Relaxed crystal structures

La4In4O11 (P1), relaxed in r2SCAN:
{"group": "P1", "cell": {"a": 5.713, "b": 5.897, "c": 8.323, "alpha": 89.98, "beta": 89.87, "gamma": 87.2}, "sites": [["La", "1a", 0, 0, 0], ["La", "1a", 0.0196, 0.0989, 0.5025], ["La", "1a", 0.5144, 0.6265, 0.5114], ["La", "1a", 0.555, 0.5227, 0.0074], ["In", "1a", 0.03, 0.5555, 0.2594], ["In", "1a", 0.0553, 0.5302, 0.7567], ["In", "1a", 0.497, 0.085, 0.7571], ["In", "1a", 0.5167, 0.0675, 0.256], ["O", "1a", 0.1401, 0.6025, 0.0125], ["O", "1a", 0.2255, 0.8563, 0.3206], ["O", "1a", 0.222, 0.8554, 0.6975], ["O", "1a", 0.3264, 0.3605, 0.3392], ["O", "1a", 0.4019, 0.1072, 0.0121], ["O", "1a", 0.6246, 0.0197, 0.5076], ["O", "1a", 0.7264, 0.763, 0.813], ["O", "1a", 0.7244, 0.7638, 0.2], ["O", "1a", 0.808, 0.2659, 0.8171], ["O", "1a", 0.8259, 0.2601, 0.1966], ["O", "1a", 0.9085, 0.5142, 0.5065]]}
